Relaxed structures from a DFT study of the reaction GaCH3(g) + H* → GaH(CH3)* (insertion in a surface bond) at a surface Ga atom on H-covered GaN(0001)

They can include metastable forms and reference structures, such as a clean host or a free molecule. Learned potentials proposed many of the starting structures, and made any amorphous part.

A slab (B3CF9Ga49H21N48), relaxed in r2SCAN+rVV10 with the first 45 atoms held:
131
Lattice="11.0051 0 0 -5.5026 9.5307 0 0 0 27.5" pbc="T T F"
F 3.091 1.156 6
F 8.459 2.099 6
F -0.544 3.099 6
F -2.412 4.332 6
F 2.956 5.276 6
F 4.958 6.276 6
F 3.091 7.509 6
F -2.546 8.453 6
F -0.544 9.453 6
B 3.668 0 6.457
B -1.834 3.177 6.457
B 3.668 6.354 6.457
H 9.171 0 6.987
H 0.917 1.588 6.987
H 6.42 1.588 6.987
H 3.668 3.177 6.987
H 0.917 4.765 6.987
H 6.42 4.765 6.987
H -1.834 6.354 6.987
H -4.585 7.942 6.987
H 0.917 7.942 6.987
N 3.668 0 7.997
N 9.171 0 7.997
N 0.917 1.588 7.997
N 6.42 1.588 7.997
N -1.834 3.177 7.997
N 3.668 3.177 7.997
N 0.917 4.765 7.997
N 6.42 4.765 7.997
N -1.834 6.354 7.997
N 3.668 6.354 7.997
N -4.585 7.942 7.997
N 0.917 7.942 7.997
Ga 1.834 0 8.635
Ga 7.337 0 8.635
Ga -0.917 1.588 8.635
Ga 4.586 1.588 8.635
Ga 1.834 3.177 8.635
Ga 7.337 3.177 8.635
Ga -0.917 4.765 8.635
Ga 4.585 4.765 8.635
Ga -3.668 6.354 8.635
Ga 1.834 6.354 8.635
Ga -0.917 7.942 8.635
Ga 4.585 7.942 8.635
N 1.824 0.001 10.571
N 7.338 0.005 10.565
N -0.913 1.585 10.583
N 4.589 1.598 10.571
N 1.835 3.175 10.57
N 7.333 3.176 10.584
N -0.913 4.765 10.58
N 4.586 4.76 10.583
N 1.833 6.349 10.58
N 7.332 6.355 10.565
N -0.914 7.937 10.575
N 4.588 7.946 10.584
Ga 3.663 0.009 11.204
Ga 9.171 0.001 11.226
Ga 0.921 1.586 11.237
Ga 6.413 1.588 11.232
Ga 3.668 3.173 11.237
Ga 9.171 3.174 11.228
Ga 0.919 4.761 11.228
Ga 6.419 4.766 11.226
Ga -1.838 6.35 11.214
Ga 3.671 6.353 11.228
Ga -4.582 7.948 11.232
Ga 0.923 7.944 11.214
N 3.66 0.014 13.137
N -1.848 6.347 13.146
N 0.93 7.951 13.146
N 9.167 0.002 13.166
N 0.928 1.589 13.174
N 6.41 1.581 13.17
N 3.663 3.168 13.174
N 9.171 3.175 13.2
N 0.92 4.761 13.173
N 6.42 4.77 13.166
N 3.67 6.353 13.2
N -4.574 7.947 13.17
Ga -0.924 7.954 13.74
Ga 7.336 0.006 13.839
Ga -0.893 1.561 13.81
Ga 7.301 3.171 13.805
Ga 4.597 4.731 13.81
Ga -0.907 4.793 13.797
Ga 1.806 6.359 13.797
Ga 7.332 6.358 13.839
Ga 4.608 7.97 13.805
Ga 1.849 0.003 13.85
Ga 4.575 1.577 13.85
Ga 1.837 3.172 13.863
N -0.912 7.934 15.626
N 1.842 0.003 15.778
N 7.334 0.001 15.767
N 4.579 1.584 15.777
N 10.098 1.563 15.775
N 1.831 3.183 15.778
N 7.308 3.175 15.769
N 4.602 4.744 15.775
N -0.91 4.785 15.787
N -3.668 6.357 15.767
N 1.814 6.358 15.787
N 4.602 7.966 15.769
Ga 9.163 3.167 16.041
Ga 3.681 6.355 16.041
Ga -1.834 6.408 16.362
Ga 0.87 7.969 16.362
Ga 0.945 1.588 16.52
Ga 6.397 1.571 16.511
Ga 3.655 3.153 16.52
Ga 0.934 4.735 16.532
Ga 6.436 4.786 16.521
Ga -4.559 7.954 16.511
Ga -1.821 9.507 16.45
Ga 3.642 9.527 16.521
H -1.713 6.71 17.984
H 0.549 8.015 17.984
H 0.904 1.591 18.072
H 6.426 1.562 18.067
H 3.673 3.189 18.072
H 0.891 4.81 18.083
H 6.458 4.773 18.073
H -4.566 7.923 18.067
H 3.642 9.501 18.073
Ga -1.232 8.489 18.598
C -1.027 8.139 20.506
H -0.503 7.198 20.672
H -2.012 8.09 20.97
H -0.461 8.952 20.961

A slab (B3CF9Ga49H21N48), relaxed in r2SCAN+rVV10 with the first 45 atoms held:
131
Lattice="11.0051 0 0 -5.5026 9.5307 0 0 0 27.5" pbc="T T F"
F 3.091 1.156 6
F 8.459 2.099 6
F -0.544 3.099 6
F -2.412 4.332 6
F 2.956 5.276 6
F 4.958 6.276 6
F 3.091 7.509 6
F -2.546 8.453 6
F -0.544 9.453 6
B 3.668 0 6.457
B -1.834 3.177 6.457
B 3.668 6.354 6.457
H 9.171 0 6.987
H 0.917 1.588 6.987
H 6.42 1.588 6.987
H 3.668 3.177 6.987
H 0.917 4.765 6.987
H 6.42 4.765 6.987
H -1.834 6.354 6.987
H -4.585 7.942 6.987
H 0.917 7.942 6.987
N 3.668 0 7.997
N 9.171 0 7.997
N 0.917 1.588 7.997
N 6.42 1.588 7.997
N -1.834 3.177 7.997
N 3.668 3.177 7.997
N 0.917 4.765 7.997
N 6.42 4.765 7.997
N -1.834 6.354 7.997
N 3.668 6.354 7.997
N -4.585 7.942 7.997
N 0.917 7.942 7.997
Ga 1.834 0 8.635
Ga 7.337 0 8.635
Ga -0.917 1.588 8.635
Ga 4.586 1.588 8.635
Ga 1.834 3.177 8.635
Ga 7.337 3.177 8.635
Ga -0.917 4.765 8.635
Ga 4.585 4.765 8.635
Ga -3.668 6.354 8.635
Ga 1.834 6.354 8.635
Ga -0.917 7.942 8.635
Ga 4.585 7.942 8.635
N 1.824 0.001 10.572
N 7.338 0.005 10.565
N -0.913 1.585 10.584
N 4.589 1.598 10.572
N 1.835 3.175 10.57
N 7.333 3.176 10.584
N -0.913 4.765 10.581
N 4.586 4.76 10.584
N 1.833 6.35 10.58
N 7.332 6.355 10.565
N -0.914 7.937 10.575
N 4.587 7.946 10.584
Ga 3.663 0.009 11.204
Ga 9.17 0.002 11.226
Ga 0.921 1.587 11.237
Ga 6.413 1.588 11.232
Ga 3.668 3.173 11.237
Ga 9.171 3.174 11.228
Ga 0.919 4.761 11.228
Ga 6.419 4.766 11.226
Ga -1.838 6.35 11.214
Ga 3.67 6.353 11.228
Ga -4.582 7.947 11.232
Ga 0.923 7.944 11.214
N 3.66 0.014 13.137
N -1.848 6.347 13.146
N 0.93 7.951 13.146
N 9.167 0.002 13.166
N 0.928 1.589 13.174
N 6.41 1.581 13.17
N 3.663 3.167 13.174
N 9.171 3.175 13.201
N 0.92 4.761 13.173
N 6.42 4.77 13.166
N 3.67 6.352 13.201
N -4.575 7.947 13.169
Ga -0.924 7.954 13.74
Ga 1.849 0.003 13.849
Ga 7.336 0.006 13.839
Ga -0.893 1.56 13.81
Ga 4.576 1.577 13.85
Ga 7.301 3.171 13.805
Ga 4.597 4.73 13.81
Ga -0.907 4.793 13.797
Ga 1.805 6.359 13.798
Ga 7.332 6.357 13.838
Ga 4.608 7.97 13.805
Ga 1.837 3.172 13.862
N -0.912 7.934 15.628
N 1.841 0.003 15.776
N 7.334 0.002 15.766
N 4.579 1.583 15.777
N 10.098 1.563 15.775
N 1.83 3.183 15.778
N 7.308 3.175 15.769
N 4.602 4.744 15.775
N -0.91 4.785 15.787
N -3.669 6.357 15.765
N 1.813 6.358 15.788
N 4.602 7.966 15.77
Ga 9.163 3.167 16.041
Ga 3.681 6.355 16.041
Ga -1.835 6.407 16.362
Ga 0.871 7.97 16.365
Ga -1.821 9.507 16.445
Ga 0.945 1.588 16.519
Ga 6.397 1.571 16.51
Ga 3.654 3.153 16.52
Ga 0.934 4.735 16.532
Ga 6.436 4.786 16.52
Ga -4.559 7.953 16.509
Ga 3.642 9.527 16.521
H -1.72 6.707 17.982
H 0.55 8.021 17.985
H 0.906 1.588 18.071
H 6.424 1.563 18.067
H 3.673 3.188 18.072
H 0.891 4.809 18.083
H 6.458 4.774 18.072
H -4.561 7.925 18.066
H 3.641 9.502 18.073
Ga -1.251 8.495 18.602
C -1.061 8.119 20.506
H -0.485 7.207 20.664
H -2.053 7.998 20.943
H -0.557 8.955 20.993
